Relaxed crystal structures

Pb3Zr2TiO9 (P3m1), relaxed in r2SCAN+rVV10:
{"group": "P3m1", "cell": {"a": 5.77, "c": 7.163}, "sites": [["Pb", "1a", 0, 0, 0], ["Pb", "1b", "1/3", "2/3", 0.3342], ["Pb", "1c", "2/3", "1/3", 0.6545], ["Zr", "1a", 0, 0, 0.5313], ["Zr", "1b", "1/3", "2/3", 0.8769], ["Ti", "1c", "2/3", "1/3", 0.2026], ["O", "3d", 0.1593, 0.8407, 0.736], ["O", "3d", 0.4997, 0.5003, 0.0776], ["O", "3d", 0.8223, 0.1777, 0.3947]]}

Zn3TiGe2O9 (P-3), relaxed in r2SCAN+rVV10:
{"group": "P-3", "cell": {"a": 5.005, "c": 13.777}, "sites": [["Zn", "2c", 0, 0, 0.3666], ["Zn", "2d", "1/3", "2/3", 0.0298], ["Zn", "2d", "1/3", "2/3", 0.3017], ["Ti", "2c", 0, 0, 0.1509], ["Ge", "2d", "1/3", "2/3", 0.8176], ["Ge", "2d", "1/3", "2/3", 0.5115], ["O", "6g", 0.3231, 0.0293, 0.2453], ["O", "6g", 0.9838, 0.3603, 0.5763], ["O", "6g", 0.6412, 0.6854, 0.9109]]}

Zn2Sb(BO3)3 (P-3c1), relaxed in r2SCAN+rVV10:
{"group": "P-3c1", "cell": {"a": 4.743, "c": 14.866}, "sites": [["Sb", "2b", 0, 0, 0], ["Zn", "4d", "1/3", "2/3", 0.1857], ["B", "2a", 0, 0, 0.25], ["B", "4d", "1/3", "2/3", 0.9229], ["O", "6f", 0.288, 0, 0.25], ["O", "12g", 0.6326, 0.6841, 0.9231]]}

TlIn2(BO3)3 (P-3c1), relaxed in r2SCAN+rVV10:
{"group": "P-3c1", "cell": {"a": 4.879, "c": 15.617}, "sites": [["Tl", "2b", 0, 0, 0], ["In", "4d", "1/3", "2/3", 0.1691], ["B", "2a", 0, 0, 0.25], ["B", "4d", "1/3", "2/3", 0.9138], ["O", "6f", 0.2823, 0, 0.25], ["O", "12g", 0.6078, 0.653, 0.9138]]}

TlIn2(BO3)3 (C2/c), relaxed in r2SCAN+rVV10:
{"group": "C2/c", "cell": {"a": 10.792, "b": 4.878, "c": 12.407, "beta": 99.68}, "sites": [["Tl", "4a", 0, 0, 0], ["In", "8f", 0.3336, -0.0027, 0.1696], ["B", "4e", 0, -0.0005, 0.25], ["B", "8f", 0.3309, 0.0003, 0.9167], ["O", "4e", 0, 0.2819, 0.25], ["O", "8f", 0.0525, 0.8567, 0.3417], ["O", "8f", 0.3283, 0.2817, 0.912], ["O", "8f", 0.3775, 0.8701, 0.0133], ["O", "8f", 0.289, 0.8511, 0.8234]]}

TlGa2(BO3)3 (C2/c), relaxed in r2SCAN+rVV10:
{"group": "C2/c", "cell": {"a": 10.27, "b": 4.684, "c": 11.909, "beta": 99.16}, "sites": [["Tl", "4a", 0, 0, 0], ["Ga", "8f", 0.3333, 1.0016, 0.1735], ["B", "4e", 0, 1.0001, 0.25], ["B", "8f", 0.323, 0.0002, 0.917], ["O", "4e", 0, 0.2966, 0.25], ["O", "8f", 0.0622, 0.8485, 0.3409], ["O", "8f", 0.3192, 0.2911, 0.9063], ["O", "8f", 0.3727, 0.8803, 0.0204], ["O", "8f", 0.2865, 0.8355, 0.8204]]}

Li3SbAs2O9 (P-3), relaxed in r2SCAN+rVV10:
{"group": "P-3", "cell": {"a": 4.945, "c": 14.126}, "sites": [["Li", "2c", 0, 0, 0.3724], ["Li", "2d", "1/3", "2/3", 0.0258], ["Li", "2d", "1/3", "2/3", 0.2995], ["Sb", "2c", 0, 0, 0.1579], ["As", "2d", "1/3", "2/3", 0.8271], ["As", "2d", "1/3", "2/3", 0.5057], ["O", "6g", 0.3424, 0.0405, 0.2419], ["O", "6g", 0.9915, 0.371, 0.5725], ["O", "6g", 0.6345, 0.6784, 0.9097]]}

TlGa2(BO3)3 (Cc), relaxed in r2SCAN+rVV10:
{"group": "Cc", "cell": {"a": 8.122, "b": 14.071, "c": 5.642, "beta": 118.36}, "sites": [["Tl", "4a", 0, 0.9161, 0], ["Ga", "4a", -0.0092, 0.2511, -0.0035], ["Ga", "4a", -0.0043, 0.5813, 0.006], ["B", "4a", 0.2573, 0.9126, 0.7574], ["B", "4a", 0.2375, 0.2524, 0.7397], ["B", "4a", 0.2307, 0.588, 0.7507], ["O", "4a", 0.2648, 0.0092, 0.8054], ["O", "4a", 0.4035, 0.8651, 0.7539], ["O", "4a", 0.098, 0.8647, 0.7171], ["O", "4a", 0.2252, 0.349, 0.7111], ["O", "4a", 0.3831, 0.2021, 0.7367], ["O", "4a", 0.1012, 0.2056, 0.7718], ["O", "4a", 0.2362, 0.6858, 0.7434], ["O", "4a", 0.3735, 0.5384, 0.7461], ["O", "4a", 0.0875, 0.5368, 0.7562]]}

Tl2Al(BO3)3 (C2/c), relaxed in r2SCAN+rVV10:
{"group": "C2/c", "cell": {"a": 10.595, "b": 4.75, "c": 12.113, "beta": 99.49}, "sites": [["Al", "4a", 0, 0, 0], ["Tl", "8f", 0.33, 1.0244, 0.1556], ["B", "4e", 0, 0.0205, 0.25], ["B", "8f", 0.3448, -0.0084, 0.9175], ["O", "4e", 0, 0.308, 0.25], ["O", "8f", 0.028, 0.8801, 0.3512], ["O", "8f", 0.354, 0.2801, 0.9337], ["O", "8f", 0.3932, 0.8152, 0.0038], ["O", "8f", 0.2735, 0.8857, 0.8223]]}

Zn2Sb(BO3)3 (C2/c), relaxed in r2SCAN+rVV10:
{"group": "C2/c", "cell": {"a": 10.283, "b": 4.686, "c": 11.856, "beta": 98.85}, "sites": [["Sb", "4a", 0, 0, 0], ["Zn", "8f", 0.3327, -0.0095, 0.1748], ["B", "4e", 0, 0.0141, 0.25], ["B", "8f", 0.3365, 0.9954, 0.9153], ["O", "4e", 0, 0.2983, 0.25], ["O", "8f", 0.0388, 0.8556, 0.3498], ["O", "8f", 0.3407, 0.2937, 0.9233], ["O", "8f", 0.3893, 0.844, 0.0134], ["O", "8f", 0.2801, 0.8645, 0.8207]]}

TlGa2(BO3)3 (P-3c1), relaxed in r2SCAN+rVV10:
{"group": "P-3c1", "cell": {"a": 4.692, "c": 14.846}, "sites": [["Tl", "2b", 0, 0, 0], ["Ga", "4d", "1/3", "2/3", 0.173], ["B", "2a", 0, 0, 0.25], ["B", "4d", "1/3", "2/3", 0.9051], ["O", "6f", 0.2947, 0, 0.25], ["O", "12g", 0.6079, 0.6343, 0.907]]}

TlGa2(BO3)3 (P-62c), relaxed in r2SCAN+rVV10:
{"group": "P-62c", "cell": {"a": 4.665, "c": 15.109}, "sites": [["Tl", "2b", 0, 0, 0.25], ["Ga", "4f", "1/3", "2/3", 0.9235], ["B", "2a", 0, 0, 0], ["B", "4f", "2/3", "1/3", 0.8486], ["O", "6g", 0.2961, 0, 0], ["O", "12i", 0.3874, 0.3601, 0.8454]]}
